Relaxed crystal structures

K3Au3Bi2 (R-3m), relaxed in PBE:
{"group": "R-3m", "cell": {"a": 6.36, "c": 22.36}, "sites": [["Au", "9e", 0.5, 0, 0], ["Bi", "6c", 0, 0, 0.2389], ["K", "6c", 0, 0, 0.0779], ["K", "3b", 0, 0, 0.5]]}

CsK2Au3Bi2 (R-3m), relaxed in PBE:
{"group": "R-3m", "cell": {"a": 6.529, "c": 22.554}, "sites": [["Au", "9e", 0.5, 0, 0], ["Bi", "6c", 0, 0, 0.2424], ["K", "6c", 0, 0, 0.0775], ["Cs", "3b", 0, 0, 0.5]]}

Cs3Au3Bi2 (R-3m), relaxed in PBE:
{"group": "R-3m", "cell": {"a": 7.016, "c": 22.809}, "sites": [["Au", "9e", 0.5, 0, 0], ["Bi", "6c", 0, 0, 0.2506], ["Cs", "6c", 0, 0, 0.0815], ["Cs", "3b", 0, 0, 0.5]]}
